Relaxed surfaces of Ba3Ir2O9 (R-3c)

Miller indices refer to the conventional cell with roughly a = 10.2 Å, c = 14.3 Å. A slab's termination, or an adsorbate's site, needn't be the most stable one. Unless it was free, the lattice is the bulk crystal's, which may come from another functional.

A (01-12) slab (12 Ba, 8 Ir and 36 O atoms), relaxed in r2SCAN:
56
Lattice="7.4478 0 0 0 10.0419 0 0 0 26.5961" pbc="T T F"
O 5.526 1.033 7.95
O 1.802 3.988 7.95
O 2.97 6.572 8.769
O 6.694 8.491 8.769
Ba 2.961 1.664 8.913
Ba 6.684 3.357 8.913
Ir 6.086 0.043 9.399
Ir 2.362 4.978 9.399
O 0.338 0.869 9.561
O 4.062 4.152 9.561
O 0.481 5.698 9.767
O 4.205 9.365 9.767
O 5.23 1.524 10.597
O 1.506 3.497 10.597
Ba 5.173 6.753 10.562
Ba 1.449 8.31 10.562
O 2.513 5.758 11.32
O 6.237 9.304 11.32
O 2.705 0.832 11.485
O 6.429 4.189 11.485
Ir 4.37 0.011 11.663
Ir 0.646 5.01 11.663
O 0.075 6.66 12.311
O 3.799 8.403 12.311
Ba 0.096 1.666 12.396
Ba 3.82 3.354 12.396
O 4.948 0.795 13.248
O 1.224 4.226 13.248
O 4.868 5.816 13.347
O 1.144 9.247 13.347
Ba 2.272 6.687 14.2
Ba 5.995 8.375 14.2
O 2.293 1.639 14.284
O 6.017 3.382 14.284
Ir 5.446 5.032 14.932
Ir 1.722 10.031 14.932
O 7.111 5.853 15.11
O 3.387 9.21 15.11
O 7.303 0.737 15.275
O 3.579 4.283 15.275
Ba 4.643 1.732 16.033
Ba 0.919 3.289 16.033
O 4.586 6.545 15.998
O 0.862 8.518 15.998
O 1.887 0.677 16.828
O 5.611 4.344 16.828
O 2.03 5.89 17.035
O 5.754 9.173 17.035
Ir 3.73 5.064 17.196
Ir 0.006 9.999 17.196
Ba 6.855 6.685 17.683
Ba 3.131 8.378 17.683
O 6.846 1.551 17.827
O 3.122 3.47 17.827
O 4.29 6.054 18.646
O 0.566 9.009 18.646

A (11-26) slab (30 Ba, 20 Ir and 90 O atoms), relaxed in r2SCAN with the first 72 atoms held:
140
Lattice="12.5023 0 0 4.4367 15.4098 0 0 0 29.7937" pbc="T T F"
O 6.3 3.284 12.138
O 3.746 8.504 12.15
O 8.534 12.678 12.387
O 7.205 15.178 12.378
O 1.346 2.385 12.479
O 12.551 4.902 12.487
O 11.191 7.676 12.464
O 9.997 9.958 12.464
O 10.349 0.464 13.076
O 6.134 8.301 13.091
O 4.94 10.583 13.091
O 16.082 13.357 13.068
O 8.926 3.081 13.177
O 7.597 5.581 13.169
O 12.385 9.754 13.405
O 9.831 14.974 13.417
Ba 4.044 2.116 13.472
O 2.675 4.659 13.518
Ba 13.902 7.249 13.49
Ba 11.191 12.429 13.49
Ir 7.28 3.81 13.623
Ir 13.531 3.81 13.623
Ir 4.415 8.854 14.051
Ir 10.666 8.854 14.051
Ba 0.503 0.236 14.185
Ba 10.295 5.416 14.185
O 9.02 8.006 14.156
Ba 7.651 10.548 14.202
O 11.812 2.91 14.269
O 6.3 13.1 14.257
O 4.097 7.084 14.506
O 2.768 9.584 14.497
O 6.754 2.082 14.583
O 5.56 4.364 14.583
O 13.848 12.201 14.598
O 12.551 14.718 14.607
O 1.697 2.707 15.211
O 13.006 4.988 15.211
O 11.646 7.763 15.187
O 10.349 10.28 15.196
O 8.926 12.896 15.297
O 7.597 15.396 15.288
O 7.949 4.16 15.524
O 5.394 9.38 15.536
Ba 9.465 1.655 15.609
Ba 6.754 6.834 15.609
Ba 4.044 11.932 15.591
O 15.177 14.475 15.637
Ir 7.28 13.626 15.742
Ir 13.531 13.626 15.742
Ir 6.229 3.26 16.171
Ir 12.48 3.26 16.171
O 4.583 2.412 16.276
Ba 3.214 4.954 16.321
Ba 13.006 10.052 16.304
Ba 10.295 15.231 16.304
O 14.366 7.506 16.377
O 11.812 12.726 16.389
O 12.163 1.49 16.625
O 10.834 3.99 16.616
O 9.412 6.607 16.717
O 8.115 9.124 16.726
O 6.754 11.898 16.702
O 5.56 14.179 16.702
O 7.209 2.169 17.306
O 5.912 4.686 17.315
O 14.2 12.523 17.33
O 13.006 14.804 17.33
O 4.489 7.302 17.416
O 3.16 9.802 17.407
O 7.949 13.976 17.643
O 13.46 3.786 17.655
O 15.285 14.64 7.913
O 4.617 0.522 8.182
O 10.499 13.434 8.402
O 12.312 1.411 9.146
Ba 13.107 13.605 9.141
O 5.375 14.298 9.055
O 7.21 0.329 9.372
Ir 9.991 14.936 9.363
Ir 16.229 15.048 9.394
Ba 2.427 0.868 9.655
O 10.605 8.98 10.034
O 8.232 14.013 10.049
Ba 9.476 11.562 10.063
O 15.585 13.309 10.349
O 10.04 0.206 10.4
O 4.565 10.497 10.356
O 5.931 7.873 10.467
O 4.895 0.733 10.955
O 12.058 11.157 10.964
O 13.37 8.715 11.06
O 10.587 13.875 11.068
O 7.155 10.215 11.312
Ba 11.277 2.371 11.401
Ba 5.764 12.861 11.386
O 16.839 15.323 11.39
Ba 8.539 7.899 11.465
Ir 5.467 9.372 11.456
Ir 11.719 9.375 11.455
Ir 8.852 14.447 11.923
Ir 15.098 14.44 11.927
O 13.433 13.603 12.007
Ba 7.572 0.634 12.073
Ba 14.743 10.976 12.063
Ba 4.993 6.001 12.206
Ba 2.265 1.07 17.587
Ba 12.188 6.437 17.721
Ba 9.454 11.504 17.73
O 10.764 8.878 17.786
Ir 2.843 8.034 17.871
Ir 9.099 8.041 17.867
Ir 6.227 13.108 18.338
Ir 12.478 13.105 18.339
Ba 15.659 14.582 18.328
Ba 8.483 4.7 18.393
O 7.359 7.157 18.405
Ba 5.932 9.62 18.408
O 4.54 12.265 18.481
O 13.61 8.606 18.726
O 10.827 13.765 18.734
O 2.363 6.339 18.839
O 12.14 11.324 18.83
O 5.764 14.608 19.326
O 9.721 6.866 19.394
O 8.612 9.172 19.445
O 7.13 11.984 19.438
O 3.463 8.467 19.744
Ba 14.722 10.919 19.73
O 13.592 13.501 19.76
Ba 4.832 6.205 20.14
O 12.55 6.743 20.422
Ir 7.969 7.433 20.401
Ir 14.207 7.546 20.431
O 7.45 5.66 20.649
O 6.321 8.183 20.74
Ba 11.091 8.878 20.651
O 13.699 9.048 21.391
O 2.641 6.551 21.613
O 8.914 7.842 21.881

A (11-20) slab (18 Ba, 12 Ir and 54 O atoms), relaxed in r2SCAN:
84
Lattice="7.4478 0 0 1.3561 10.9179 0 0 0 29.217" pbc="T T F"
O 1.435 6.424 8
O 4.325 9.954 8.001
Ba 0.834 0.926 8.145
O 5.926 2.729 8.051
Ba 3.567 4.534 8.145
Ba 6.602 8.189 8.224
O 5.654 0.022 8.748
O 3.359 1.857 8.733
O 1.045 3.602 8.733
O 6.198 5.437 8.747
O 3.915 7.355 8.883
O 1.844 9.023 8.883
Ir 5.045 1.613 9.479
Ir 6.806 3.847 9.479
Ir 2.013 7.117 9.592
Ir 3.745 9.261 9.593
O 6.939 1.924 10.241
O 4.912 3.536 10.241
O 2.569 5.521 10.408
O 7.797 7.322 10.431
O 5.409 9.056 10.433
O 3.189 10.856 10.408
O 4.509 0.97 11.148
O 7.341 4.49 11.148
O 2.878 8.189 11.113
Ba 2.201 2.728 11.267
Ba 5.147 6.334 11.317
Ba 8.057 10.042 11.317
Ba 5.924 2.729 12.905
Ba 1.431 6.366 12.91
Ba 4.325 10.01 12.912
O 0.751 0.962 12.956
O 3.649 4.496 12.956
O 6.603 8.188 13.143
O 3.202 1.921 13.844
O 1.199 3.538 13.844
O 6.276 5.522 13.814
O 4.071 7.297 13.805
O 1.686 9.079 13.806
O 6.928 10.854 13.814
Ir 1.318 1.637 14.592
Ir 3.083 3.822 14.591
Ir 5.719 7.096 14.626
Ir 7.485 9.281 14.626
O 1.874 0.063 15.403
O 7.117 1.839 15.412
O 4.732 3.62 15.411
O 2.526 5.395 15.403
O 7.604 7.38 15.373
O 5.6 8.997 15.373
O 2.201 2.729 16.074
Ba 4.476 0.907 16.307
Ba 7.371 4.551 16.305
O 5.153 6.421 16.261
Ba 2.879 8.188 16.312
O 8.051 9.955 16.261
Ba 0.745 0.875 17.9
Ba 3.655 4.584 17.9
Ba 6.603 8.187 17.95
O 5.924 2.73 18.104
O 1.463 6.429 18.069
O 4.295 9.949 18.069
O 5.615 0.063 18.809
O 3.395 1.863 18.786
O 1.007 3.597 18.784
O 6.234 5.398 18.809
O 3.893 7.383 18.976
O 1.866 8.995 18.976
Ir 5.059 1.658 19.625
Ir 6.791 3.802 19.624
Ir 1.999 7.072 19.738
Ir 3.76 9.306 19.738
O 6.961 1.896 20.334
O 4.89 3.564 20.334
O 2.608 5.481 20.469
O 7.761 7.316 20.484
O 5.447 9.06 20.484
O 3.152 10.896 20.47
Ba 2.2 2.73 20.993
Ba 5.236 6.385 21.072
Ba 7.969 9.993 21.072
O 4.481 0.965 21.217
O 7.371 4.495 21.216
O 2.881 8.188 21.166

A (10-14) slab (24 Ba, 16 Ir and 72 O atoms), relaxed in r2SCAN with the first 60 atoms held:
112
Lattice="10.0419 0 0 0 12.5023 0 0 0 30.8429" pbc="T T F"
O 9.235 3.483 12.128
O 0.807 9.734 12.128
O 4.214 3.576 12.211
O 5.828 9.827 12.211
Ir 5.021 5.222 12.492
Ir 5.021 11.474 12.492
O 1.635 2.154 12.664
Ba 6.709 2.208 12.702
O 8.407 8.405 12.664
Ba 3.333 8.459 12.702
O 9.215 0.857 13.187
O 0.827 7.108 13.187
O 4.278 0.691 13.314
O 5.764 6.942 13.314
O 3.534 5.748 13.795
Ba 8.396 5.748 13.795
Ba 1.646 11.999 13.795
O 6.508 11.999 13.795
O 5.764 4.554 14.277
O 4.278 10.805 14.277
O 0.827 4.388 14.404
O 9.215 10.639 14.404
Ba 3.333 3.037 14.888
O 8.407 3.091 14.927
O 1.635 9.342 14.927
Ba 6.709 9.288 14.888
Ir 5.021 0.022 15.099
Ir 5.021 6.273 15.099
O 5.828 1.668 15.38
O 4.214 7.919 15.38
O 0.807 1.762 15.463
O 9.235 8.013 15.463
Ir 0 3.408 15.744
Ir 0 9.659 15.744
O 3.386 0.339 15.916
O 6.656 6.59 15.916
Ba 8.354 0.393 15.954
Ba 1.688 6.644 15.954
O 4.194 5.293 16.439
O 5.848 11.545 16.439
O 9.299 5.127 16.566
O 0.743 11.379 16.566
O 1.487 3.933 17.047
Ba 6.667 3.933 17.047
Ba 3.375 10.185 17.047
O 8.555 10.185 17.047
O 9.299 2.739 17.529
O 0.743 8.991 17.529
O 4.194 2.573 17.656
O 5.848 8.824 17.656
Ba 1.688 1.222 18.14
Ba 8.354 7.474 18.14
O 6.656 1.276 18.179
O 3.386 7.528 18.179
Ir 0 4.459 18.351
Ir 0 10.71 18.351
O 0.807 6.105 18.632
O 9.235 12.356 18.632
O 5.828 6.199 18.715
O 4.214 12.45 18.715
O 9.388 1.645 7.872
O 0.654 7.896 7.872
O 1.739 0.191 8.619
O 8.303 6.442 8.619
O 0.741 5.306 9.071
O 9.301 11.557 9.071
Ir 0.062 0.705 9.237
Ir 9.98 6.956 9.237
Ba 8.694 3.831 9.262
Ba 1.347 10.083 9.262
O 0.826 2.459 10.103
O 9.216 8.71 10.103
O 8.595 1.355 10.537
O 1.447 7.606 10.537
Ba 3.188 1.213 10.639
Ba 6.854 7.464 10.639
O 0.747 0.096 11.13
O 4.248 6.234 11.15
O 9.295 6.347 11.13
O 5.794 12.485 11.15
O 6.622 4.858 11.599
O 3.419 11.109 11.599
Ba 1.629 4.934 11.65
Ba 8.413 11.185 11.65
Ir 0.001 1.834 11.841
Ir -0.001 8.085 11.841
Ir 5.022 1.596 19.002
Ir 5.02 7.847 19.002
Ba 3.392 4.747 19.193
O 8.44 4.824 19.244
Ba 6.65 10.999 19.193
O 1.602 11.075 19.244
O 5.768 3.334 19.713
O 0.773 3.447 19.693
O 4.274 9.585 19.713
O 9.269 9.698 19.693
Ba 8.209 2.217 20.204
Ba 1.833 8.469 20.204
O 3.574 2.075 20.306
O 6.468 8.326 20.306
O 5.847 0.971 20.74
O 4.195 7.222 20.74
Ir 5.083 2.725 21.606
Ba 6.368 5.85 21.581
Ir 4.959 8.976 21.606
Ba 3.674 12.101 21.581
O 4.28 4.375 21.772
O 5.762 10.627 21.772
O 6.76 3.239 22.223
O 3.282 9.49 22.223
O 4.367 1.785 22.971
O 5.675 8.036 22.971
